Relaxed structures from a DFT study of interstitial H near the interface of amorphous HfO2 on amorphous InGa3Zn2O8

They can include metastable forms and reference structures, such as a clean host or a free molecule. Learned potentials proposed many of the starting structures, and made any amorphous part.

A periodic cell (Ga30HHf40In10O160Zn20, charge +1), relaxed in r2SCAN:
261
Lattice="11 0 0 0 11 0 0 0 25.96" pbc="T T T"
O 8.187 1.254 0.046
Ga 1.095 4.846 0.05
O 5.715 8.798 0.334
O 0.668 1.25 0.358
Ga 1.646 9.308 0.407
O 4.103 0.035 0.618
O 9.622 5.821 0.61
O 0.317 8.025 0.672
O 4.339 5.759 0.778
Zn 4.727 1.87 0.932
O 3.188 8.358 0.868
In 9.766 2.359 1.129
O 7.851 9.613 1.287
O 1.532 5.638 1.59
Zn 7.442 0.494 1.682
O 7.088 5.995 1.724
Zn 6.935 7.937 1.727
Ga 4.502 9.583 1.795
In 9.909 9.672 1.79
H 6.843 3.023 1.878
O 1.058 10.285 1.925
Ga 1.445 1.216 2.087
O 5.896 2.943 2.113
Zn 5.535 4.869 2.123
O 3.186 1.904 2.234
Ga 0.217 6.872 2.226
O 8.554 3.593 2.388
O 9.339 0.707 2.474
O 0.462 2.786 2.465
Ga 8.797 5.504 2.463
In 3.197 6.686 2.476
O 9.41 7.663 2.481
O 5.094 7.91 2.836
O 5.924 0.07 2.858
O 1.509 7.798 3.193
O 10.507 5.523 3.34
O 3.459 9.979 3.357
Zn 3.11 3.289 3.498
O 4.147 4.946 3.532
Zn 4.146 0.741 3.657
Ga 1.58 9.603 3.716
Ga 0.304 3.991 3.828
O 1.274 0.667 4.065
Zn 8.137 2.866 4.099
O 10.328 9.612 4.086
O 8.163 6.017 4.273
Ga 6.803 10.65 4.418
In 10.173 0.688 4.477
In 9.032 7.931 4.522
O 7.056 8.857 4.598
Ga 5.355 7.878 4.657
O 1.888 4.217 4.753
O 3.338 6.974 4.929
O 8.097 0.942 4.97
O 10.132 2.979 4.958
O 3.719 1.987 5.072
O 6.676 3.538 5.102
Ga 3.438 5.192 5.317
Ga 7.16 5.219 5.54
O 1.695 9.422 5.619
O 5.797 6.424 5.687
O 5.873 0.247 5.901
In 1.96 1.175 6.011
Zn 5.104 2.88 6.107
Ga 2.757 8.101 6.223
O 4.595 8.7 6.354
O 9.759 7.874 6.461
O 10.854 0.342 6.551
Zn 0.004 9.33 6.611
Ga 7.472 1.073 6.786
Ga 10.461 3.377 6.758
O 4.103 4.477 6.871
Ga 4.806 10.381 7.107
O 1.092 2.642 7.243
O 10.539 5.111 7.307
O 7.916 5.207 7.257
O 3.115 0.067 7.409
Zn 5.682 7.242 7.402
O 9.104 2.305 7.546
O 6.312 2.296 7.55
Ga 9.135 6.594 7.625
O 2.027 7.431 7.752
O 8.36 10.72 7.752
Ga 9.96 0.614 8.203
O 7.42 7.645 8.219
Zn 0.922 5.866 8.315
In 7.708 3.603 8.647
O 0.414 9.826 8.631
O 5.846 10.428 8.589
Ga 4.225 4.658 8.812
O 4.566 6.647 8.873
Ga 7.484 9.412 8.855
Ga 2.221 10.345 8.885
Zn 1.761 2.67 8.984
Zn 5.465 1.549 9.177
O 3.77 2.864 9.15
O 10.226 6.896 9.207
Ga 2.873 7.387 9.472
O 3.498 9.181 9.531
O 6.034 4.61 9.604
O 2.387 5.47 9.616
O 1.945 0.785 9.941
O 9.92 1.007 10.025
Ga 10.75 8.701 10
O 7.191 2.05 10.061
O 8.975 9.326 10.121
In 6.343 6.645 10.185
O 8.878 4.172 10.421
O 6.446 8.845 10.476
O 1.363 7.863 10.609
O 1.146 3.151 10.733
Ga 9.57 5.88 10.679
Ga 4.881 9.893 10.666
O 4.837 0.711 10.77
Ga 8.323 0.952 11.009
Zn 0.5 0.463 11.134
In 3.301 2.006 11.192
O 8.164 6.872 11.181
Ga 1.859 4.795 11.431
Zn 7.212 3.5 11.504
O 3.57 4.031 11.69
O 10.985 5.33 11.694
Ga 7.976 8.823 11.685
O 5.077 6.695 11.848
O 0.101 9.625 11.87
In 10.265 3.178 12.027
O 7.733 10.697 12.211
O 4.502 9.364 12.366
O 8.338 2.139 12.49
Ga 4.751 5.077 12.534
Ga 1.147 8.064 12.503
O 10.964 1.319 12.795
O 2.129 6.345 12.829
O 2.786 0.952 12.905
O 6.29 4.181 12.967
Zn 5.696 8.069 13.165
O 1.3 3.736 13.298
O 10.598 7.409 13.405
O 7.596 8.258 13.372
Zn 10.385 10.457 13.465
Zn 3.475 10.254 13.607
O 9.724 4.222 13.851
Hf 0.274 5.53 13.881
Hf 7.431 0.852 14.084
Hf 1.541 1.946 14.099
O 2.111 8.646 14.069
O 4.353 5.264 14.39
Zn 8.933 7.448 14.501
O 5.725 2.075 14.711
Hf 3.201 6.94 14.705
O 8.956 10.733 14.739
Hf 5.838 4.065 15.03
O 4.936 7.971 14.951
O 0.595 10.927 15.051
O 6.141 10.658 15.228
O 8.441 2.184 15.357
O 1.704 5.658 15.367
O 2.986 2.41 15.507
O 3.348 10.587 15.502
O 7.422 5.096 15.625
O 10.139 5.964 15.649
O 0.302 2.365 15.695
Hf 9.231 4.091 15.876
Hf 9.955 0.931 16.104
Hf 4.62 1.016 16.114
O 7.978 7.917 16.115
Hf 1.607 9.522 16.12
Hf 6.189 8.909 16.374
O 2.708 7.691 16.593
O 0.033 8.174 16.648
O 5.471 4.048 17.032
Hf 0.757 6.276 17.067
Hf 1.844 3.044 17.152
O 0.007 4.162 17.154
O 5.508 7.258 17.544
O 10.19 10.458 17.478
O 6.008 1.288 17.581
Hf 9.18 8.597 17.638
O 8.488 4.375 17.811
Hf 6.851 5.683 17.77
O 7.546 9.798 17.795
O 3.555 1.942 17.89
O 9.549 1.914 17.894
O 4.976 9.8 17.853
O 2.237 10.097 17.874
O 2.251 4.88 18.009
Hf 3.709 8.158 18.423
O 1.094 1.76 18.495
O 8.246 6.974 18.645
Hf 5.345 2.901 18.788
O 10.795 5.835 18.881
Hf 10.071 3.725 18.973
O 1.681 7.573 18.985
Hf 10.124 0.477 19.246
Hf 6.455 10.98 19.151
Hf 2.738 0.528 19.288
O 6.135 4.853 19.442
O 10.156 8.531 19.471
O 3.878 6.527 19.678
O 6.986 2.21 19.804
Hf 1.823 5.676 19.903
O 4.706 0.967 19.972
O 3.316 9.475 20.084
O 0.841 10.83 20.139
O 8.385 10.857 20.079
O 0.802 3.925 20.281
Hf 9.485 6.677 20.262
O 4.255 3.461 20.423
O 9.924 2.133 20.469
O 9.012 4.68 20.521
Hf 1.004 8.833 20.522
O 6.177 9.662 20.743
O 2.425 1.617 21.111
Hf 4.787 5.343 21.153
Hf 7.631 3.34 21.344
O 0.377 6.811 21.259
Hf 0.632 2.336 21.532
O 8.226 7.639 21.529
O 2.682 5.594 21.72
Hf 8.102 9.655 21.737
Hf 4.447 9.052 21.845
O 10.3 9.55 21.842
Hf 4.275 1.999 21.971
O 6.712 5.003 22.053
O 5.261 7.154 22.055
O 2.313 8.437 22.1
O 6.285 2.158 22.518
O 4.387 10.952 22.497
O 4.298 3.975 22.88
O 8.738 2.838 22.97
Hf 1.623 6.764 23.041
Hf 7.095 6.839 23.1
O 0.42 0.964 23.189
O 0.562 3.469 23.16
O 6.801 8.913 23.26
O 8.627 10.682 23.447
O 9.018 6.013 23.548
Hf 10.72 10.139 23.698
O 3.209 1.641 23.947
O 0.278 8.165 23.851
Hf 9.745 4.239 24.049
O 4.152 8.867 23.997
Hf 7.115 2.123 24.439
O 3.09 6.296 24.383
O 0.393 5.767 24.539
Hf 3.989 10.814 24.528
O 5.825 6.008 24.629
Hf 1.345 2.08 24.657
O 6.106 0.248 24.758
Hf 4.228 4.455 24.76
O 1.832 10.29 24.835
O 7.913 7.614 25.091
Hf 7.535 9.745 25.066
O 8.049 3.851 25.172
Hf 9.963 7.301 25.18
O 5.442 2.93 25.332
O 2.463 3.715 25.449
Hf 4.472 7.435 25.401
O 9.681 9.541 25.417
O 10.807 3.468 25.627
Zn 7.495 5.567 25.834

A periodic cell (Ga30HHf40In10O160Zn20, charge -1), relaxed in r2SCAN:
261
Lattice="11 0 0 0 11 0 0 0 25.96" pbc="T T T"
O 6.203 8.495 0.077
O 0.507 1.282 0.254
Ga 1.798 9.388 0.509
O 4.1 10.938 0.588
Ga 0.869 4.483 0.724
O 4.446 5.769 0.701
O 0.416 8.17 0.824
In 9.522 2.407 0.909
O 3.365 8.402 0.898
Zn 4.566 1.819 0.975
O 10.254 5.795 0.956
O 7.877 9.862 1.409
O 1.762 5.697 1.75
O 7.228 5.959 1.679
Zn 7.09 8.011 1.818
In 9.959 9.785 1.819
Zn 7.402 0.68 1.902
O 1.124 10.369 1.942
Ga 4.392 9.669 2.026
Ga 1.107 1.32 2.103
Zn 5.626 4.882 2.054
O 2.93 1.838 2.212
O 0.51 3.241 2.196
O 5.396 2.987 2.267
Ga 0.37 6.877 2.284
O 9.972 0.949 2.408
O 9.2 7.747 2.43
O 8.68 3.729 2.552
Ga 8.908 5.719 2.582
In 3.315 6.788 2.571
O 5.178 7.983 2.821
O 5.589 10.929 2.785
O 1.548 7.898 3.246
Zn 6.975 2.572 3.348
Zn 3.461 3.338 3.304
H 9.203 3.437 3.325
O 4.324 5.107 3.532
O 10.597 5.725 3.575
O 3.323 9.933 3.566
Zn 3.927 0.751 3.685
Ga 0.509 4.17 3.834
Ga 1.441 9.694 3.801
O 10.329 9.715 4.021
O 1.188 0.798 4.131
Ga 6.817 10.856 4.239
O 8.168 6.17 4.303
In 8.992 8.116 4.545
In 10.098 0.863 4.582
O 7.031 9.012 4.578
O 2.11 4.215 4.669
Ga 5.437 7.966 4.665
O 10.384 3.078 4.916
O 3.352 6.979 4.928
O 6.64 3.576 4.957
O 3.731 2.082 5.052
O 8.204 0.577 5.328
Ga 3.59 5.202 5.294
Ga 7.194 5.207 5.474
O 5.707 0.347 5.692
O 5.856 6.48 5.675
O 1.58 9.424 5.692
In 1.956 1.42 5.998
Zn 5.201 2.838 6.061
Ga 2.699 8.111 6.161
O 4.56 8.703 6.336
O 9.671 8.067 6.51
O 10.955 0.513 6.69
Ga 10.569 3.567 6.701
Zn 10.964 9.484 6.763
Ga 7.237 0.676 6.923
O 4.235 4.49 6.865
Ga 4.714 10.428 6.923
O 10.624 5.338 7.136
O 1.242 2.936 7.242
O 7.967 5.221 7.195
O 3.099 0.165 7.378
Zn 5.694 7.294 7.379
O 6.422 2.262 7.505
Ga 9.177 6.636 7.561
O 9.383 2.591 7.734
O 2.083 7.455 7.751
O 8.521 10.8 8.001
O 6.066 10.518 8.176
Ga 9.997 0.893 8.265
Zn 0.963 5.922 8.298
O 7.438 7.643 8.252
In 7.753 3.613 8.602
O 0.508 9.81 8.701
Ga 4.278 4.681 8.767
O 4.601 6.676 8.87
Ga 7.583 9.409 8.873
Ga 2.274 10.4 8.863
Zn 1.786 2.727 9
Zn 5.483 1.619 9.117
O 3.819 2.892 9.156
O 10.243 6.906 9.211
Ga 2.916 7.423 9.448
O 3.57 9.23 9.512
O 6.079 4.629 9.561
O 2.414 5.487 9.596
O 1.979 0.832 9.942
Ga 10.809 8.701 10.023
O 9.961 1.093 10.143
O 7.198 2.072 10.058
In 6.379 6.667 10.138
O 9.033 9.294 10.201
O 6.451 8.937 10.411
O 8.88 4.191 10.454
O 4.848 0.675 10.639
O 1.434 7.869 10.621
Ga 9.573 5.901 10.677
O 1.169 3.177 10.752
Ga 4.861 9.875 10.759
Ga 8.305 0.954 11.012
Zn 0.56 0.471 11.164
In 3.368 2.024 11.169
O 8.153 6.877 11.196
Ga 1.88 4.839 11.408
Zn 7.24 3.514 11.513
O 3.584 4.058 11.671
O 0.009 5.36 11.676
Ga 7.977 8.823 11.699
O 5.134 6.733 11.83
O 0.177 9.646 11.875
In 10.284 3.14 11.968
O 7.678 10.698 12.202
O 8.344 2.119 12.503
Ga 4.773 5.111 12.498
Ga 1.185 8.075 12.509
O 4.541 9.385 12.452
O 0.044 1.333 12.849
O 2.142 6.361 12.825
O 2.886 0.987 12.909
O 6.242 4.13 12.958
Zn 5.725 8.045 13.228
O 1.349 3.784 13.316
O 10.614 7.447 13.393
O 7.617 8.267 13.387
Zn 10.408 10.438 13.463
Zn 3.468 10.256 13.681
O 9.749 4.191 13.78
Hf 0.257 5.547 13.849
Hf 7.434 0.828 14.08
Hf 1.64 2.022 14.08
O 2.142 8.649 14.077
O 4.306 5.281 14.338
Zn 8.957 7.506 14.551
O 5.755 2.031 14.694
Hf 3.182 6.94 14.72
O 8.937 10.694 14.717
Hf 5.701 4.019 15.034
O 4.922 7.962 14.981
O 0.505 10.739 15.071
O 8.507 2.149 15.324
O 6.132 10.627 15.28
O 1.652 5.692 15.357
O 3.104 2.524 15.486
O 7.292 5.074 15.552
O 10.054 5.979 15.58
O 3.288 10.634 15.555
O 0.493 2.145 15.752
Hf 9.101 4.124 15.766
Hf 9.969 0.854 16.1
Hf 4.627 1.014 16.124
O 7.945 7.916 16.152
Hf 1.56 9.455 16.17
Hf 6.157 8.88 16.45
O 2.7 7.678 16.611
O 10.981 8.113 16.71
O 5.401 3.925 17.021
O 10.934 4.111 17.008
Hf 0.662 6.206 17.073
Hf 1.839 2.997 17.153
O 5.459 7.183 17.549
O 10.084 10.389 17.503
O 5.956 1.205 17.63
O 8.414 4.274 17.675
Hf 6.817 5.622 17.806
Hf 9.117 8.498 17.756
O 9.513 1.831 17.877
O 3.49 1.873 17.884
O 4.925 9.711 17.939
O 7.471 9.693 17.935
O 2.121 10.11 17.901
O 2.156 4.84 18.005
Hf 3.664 8.081 18.45
O 1.036 1.799 18.559
O 8.203 6.845 18.674
Hf 5.27 2.838 18.821
Hf 10.026 3.646 18.872
O 10.71 5.767 18.875
O 1.626 7.52 18.982
Hf 10.035 0.417 19.262
Hf 2.653 0.506 19.325
Hf 6.387 10.936 19.256
O 6.034 4.776 19.41
O 10.102 8.441 19.552
O 3.808 6.466 19.69
O 6.901 2.096 19.823
Hf 1.739 5.63 19.922
O 4.609 0.934 19.983
O 3.233 9.431 20.081
O 8.342 10.803 20.15
O 8.798 4.512 20.21
O 0.738 10.79 20.181
O 0.681 3.91 20.297
O 4.167 3.439 20.442
Hf 9.421 6.484 20.441
O 9.813 2.089 20.465
Hf 0.934 8.768 20.523
O 6.12 9.743 20.966
O 2.331 1.626 21.112
Hf 4.69 5.317 21.206
Hf 7.605 3.262 21.316
O 0.369 6.778 21.254
O 8.033 7.685 21.32
Hf 0.519 2.294 21.519
O 2.615 5.554 21.733
Hf 8.088 9.629 21.849
Hf 4.324 9.026 21.864
Hf 4.164 2.021 22.017
O 6.582 4.877 21.988
O 5.277 7.167 22.03
O 10.247 9.443 21.964
O 2.261 8.402 22.11
O 9.061 5.65 22.409
O 6.177 2.123 22.505
O 4.159 10.953 22.475
O 4.191 3.982 22.934
Hf 7.224 6.648 22.935
O 8.606 2.849 23.014
O 0.404 3.475 23.108
Hf 1.595 6.721 23.09
O 0.393 0.935 23.189
O 7.236 8.658 23.546
O 8.627 10.794 23.492
Hf 10.672 10.136 23.767
Hf 9.631 4.419 23.934
O 3.124 1.723 23.982
O 0.402 8.218 23.996
O 4.235 8.904 23.998
O 0.202 5.795 24.333
Hf 7.012 2.128 24.41
O 3.109 6.336 24.376
O 5.828 5.958 24.505
Hf 3.856 10.846 24.511
O 6.012 0.264 24.65
Hf 1.218 2.202 24.63
O 8.514 6.398 24.703
Hf 4.07 4.461 24.848
O 1.846 10.284 24.878
Hf 7.496 9.948 25.182
O 8.105 3.738 25.315
O 5.393 2.962 25.363
Hf 10.231 7.269 25.355
Hf 4.623 7.438 25.359
O 9.544 9.332 25.409
O 10.684 3.519 25.536
O 2.307 3.764 25.591
Zn 7.217 5.379 25.812
O 8.063 1.107 25.948

A periodic cell (Ga30HHf40In10O160Zn20, charge -1), relaxed in r2SCAN:
261
Lattice="11 0 0 0 11 0 0 0 25.96" pbc="T T T"
O 8.121 1.224 0.029
O 6.134 8.533 0.028
Ga 0.829 4.86 0.231
O 0.665 1.31 0.332
Ga 1.761 9.45 0.492
O 4.025 10.983 0.586
O 4.404 5.793 0.716
O 0.377 8.24 0.81
O 10.144 5.87 0.871
O 3.309 8.437 0.885
Zn 4.769 1.801 1.033
In 9.784 2.334 1.056
O 7.871 9.768 1.362
O 1.65 5.709 1.62
O 7.185 6.063 1.684
H 7.699 3.663 1.754
Zn 6.944 8.054 1.81
Zn 7.53 0.645 1.906
In 9.957 9.728 1.873
Zn 5.571 4.875 2.042
Ga 4.33 9.698 2.023
O 1.133 10.402 1.975
O 5.896 2.998 2.055
Ga 1.38 1.307 2.151
O 8.55 3.731 2.234
O 3.155 1.87 2.27
O 0.481 2.977 2.346
Ga 0.274 6.87 2.292
O 9.601 0.771 2.457
In 3.239 6.736 2.516
O 9.37 7.718 2.513
Ga 8.866 5.678 2.551
O 5.602 10.919 2.721
O 5.085 7.963 2.808
O 1.517 7.862 3.232
Zn 3.221 3.349 3.412
Zn 7.036 2.451 3.544
O 4.242 5.006 3.503
O 10.538 5.583 3.489
O 3.314 9.969 3.59
Zn 4.084 0.73 3.824
Ga 1.436 9.664 3.829
Ga 0.361 4.025 3.853
O 1.192 0.784 4.139
O 10.372 9.696 4.092
Ga 6.853 10.859 4.223
O 8.157 6.15 4.285
O 7.007 8.979 4.482
In 10.08 0.848 4.586
Ga 5.405 7.938 4.641
In 8.975 8.105 4.571
O 1.987 4.261 4.69
O 3.346 6.952 4.906
O 10.339 2.987 5.032
O 6.605 3.576 5.013
O 3.689 2.11 5.099
Ga 3.527 5.179 5.3
O 8.247 0.389 5.436
Ga 7.203 5.203 5.482
O 5.665 0.319 5.647
O 5.858 6.469 5.665
O 1.597 9.394 5.717
In 1.925 1.369 6.033
Zn 5.165 2.853 6.119
Ga 2.703 8.066 6.17
O 4.553 8.668 6.325
O 9.657 8.043 6.532
O 10.96 0.484 6.731
Ga 10.577 3.535 6.769
Zn 10.957 9.464 6.757
O 4.192 4.5 6.878
Ga 4.702 10.395 6.902
Ga 7.225 0.615 6.957
O 7.969 5.199 7.206
O 10.627 5.314 7.166
O 1.262 2.916 7.271
O 3.103 0.141 7.393
Zn 5.698 7.274 7.375
O 6.414 2.215 7.512
Ga 9.183 6.606 7.585
O 9.397 2.572 7.81
O 2.093 7.412 7.762
O 6.072 10.452 8.134
O 8.505 10.812 8.112
Ga 10.006 0.868 8.306
Zn 0.97 5.891 8.325
O 7.44 7.61 8.272
In 7.743 3.587 8.61
O 0.512 9.774 8.713
Ga 4.261 4.673 8.785
O 4.609 6.664 8.875
Ga 7.595 9.372 8.9
Ga 2.274 10.37 8.872
Zn 1.795 2.692 9.022
Zn 5.476 1.61 9.13
O 3.827 2.874 9.168
O 10.248 6.879 9.233
Ga 2.925 7.401 9.46
O 3.574 9.205 9.518
O 6.073 4.608 9.56
O 2.431 5.461 9.618
O 1.987 0.801 9.955
Ga 10.819 8.67 10.037
O 7.19 2.056 10.076
In 6.385 6.643 10.14
O 9.973 1.079 10.187
O 9.047 9.249 10.232
O 6.459 8.92 10.425
O 8.879 4.173 10.469
O 4.853 0.646 10.639
O 1.444 7.843 10.634
Ga 9.573 5.881 10.698
O 1.183 3.146 10.771
Ga 4.862 9.848 10.763
Ga 8.302 0.933 11.021
Zn 0.576 0.446 11.187
In 3.376 1.997 11.182
O 8.146 6.846 11.221
Ga 1.889 4.806 11.43
Zn 7.241 3.499 11.52
O 3.597 4.029 11.688
O 0.016 5.33 11.683
Ga 7.984 8.796 11.722
O 5.128 6.718 11.826
O 0.194 9.627 11.897
In 10.279 3.116 11.965
O 7.686 10.674 12.215
O 8.333 2.1 12.516
Ga 4.777 5.1 12.503
Ga 1.189 8.054 12.52
O 4.537 9.36 12.456
O 2.151 6.341 12.837
O 2.878 0.961 12.914
O 0.033 1.32 12.86
O 6.261 4.141 12.962
Zn 5.723 8.022 13.227
O 1.361 3.765 13.322
O 10.613 7.418 13.389
O 7.615 8.246 13.41
Zn 10.41 10.422 13.473
Zn 3.469 10.235 13.683
O 9.758 4.169 13.792
Hf 0.264 5.523 13.853
Hf 7.438 0.819 14.083
Hf 1.627 1.996 14.083
O 2.138 8.632 14.09
O 4.32 5.27 14.346
Zn 8.954 7.464 14.559
O 5.753 2.03 14.69
Hf 3.185 6.924 14.728
O 8.945 10.687 14.727
Hf 5.732 4.02 15.028
O 4.924 7.951 14.983
O 0.531 10.766 15.071
O 8.497 2.143 15.334
O 6.129 10.623 15.27
O 1.66 5.673 15.364
O 3.091 2.497 15.486
O 7.322 5.073 15.554
O 10.065 5.968 15.583
O 3.297 10.616 15.555
O 0.469 2.177 15.746
Hf 9.121 4.105 15.781
Hf 9.973 0.859 16.101
Hf 4.623 1.01 16.116
O 7.945 7.887 16.166
Hf 1.565 9.457 16.168
Hf 6.166 8.88 16.437
O 2.698 7.673 16.613
O 10.981 8.116 16.698
O 5.411 3.952 17.013
O 10.945 4.12 17.026
Hf 1.843 3.005 17.144
Hf 0.669 6.211 17.072
O 10.11 10.395 17.502
O 5.965 1.226 17.61
O 5.465 7.201 17.552
O 8.425 4.288 17.69
Hf 9.127 8.508 17.749
Hf 6.834 5.645 17.794
O 9.524 1.844 17.874
O 3.502 1.886 17.878
O 4.938 9.732 17.923
O 7.487 9.711 17.905
O 2.146 10.1 17.901
O 2.169 4.848 18
Hf 3.671 8.102 18.442
O 1.052 1.793 18.541
O 8.211 6.862 18.686
Hf 5.28 2.859 18.801
Hf 10.034 3.662 18.882
O 10.719 5.783 18.878
O 1.635 7.534 18.979
Hf 6.394 10.952 19.224
Hf 10.052 0.431 19.258
Hf 2.664 0.519 19.317
O 6.049 4.797 19.401
O 10.114 8.449 19.542
O 3.816 6.478 19.672
O 6.91 2.121 19.806
Hf 1.756 5.642 19.909
O 4.622 0.954 19.974
O 3.245 9.444 20.084
O 8.341 10.827 20.118
O 8.825 4.535 20.242
O 0.76 10.797 20.167
O 0.703 3.921 20.286
O 4.173 3.457 20.417
Hf 9.431 6.509 20.446
O 9.842 2.102 20.453
Hf 0.945 8.782 20.509
O 6.12 9.755 20.922
O 2.34 1.634 21.112
Hf 4.713 5.333 21.178
O 0.378 6.79 21.247
Hf 7.607 3.269 21.308
O 8.047 7.71 21.331
Hf 0.534 2.325 21.528
O 2.629 5.579 21.721
Hf 8.071 9.668 21.825
Hf 4.339 9.053 21.86
O 10.232 9.5 21.919
Hf 4.189 2.033 21.994
O 6.614 4.914 21.974
O 5.272 7.189 22.009
O 2.265 8.417 22.109
O 6.207 2.149 22.508
O 9.105 5.705 22.46
O 4.21 10.979 22.475
O 4.221 4.001 22.89
Hf 7.202 6.697 22.935
O 8.682 2.824 22.957
O 0.442 3.527 23.103
Hf 1.599 6.744 23.065
O 0.369 0.987 23.203
O 7.151 8.734 23.494
O 8.6 10.835 23.463
Hf 10.657 10.168 23.725
O 3.124 1.737 23.95
Hf 9.62 4.394 23.892
O 0.325 8.201 23.911
O 4.198 8.934 23.987
Hf 7.058 2.167 24.422
O 3.084 6.366 24.358
O 0.284 5.793 24.5
O 5.772 6.001 24.495
Hf 3.86 10.877 24.513
Hf 1.251 2.214 24.641
O 6.012 0.301 24.709
O 8.432 6.621 24.693
Hf 4.123 4.475 24.796
O 1.81 10.297 24.831
O 7.984 3.925 25.084
Hf 7.473 9.955 25.156
O 5.381 2.962 25.314
Hf 10.168 7.374 25.34
Hf 4.554 7.473 25.359
O 9.543 9.411 25.357
O 10.651 3.496 25.524
O 2.298 3.849 25.454
Zn 7.212 5.526 25.804
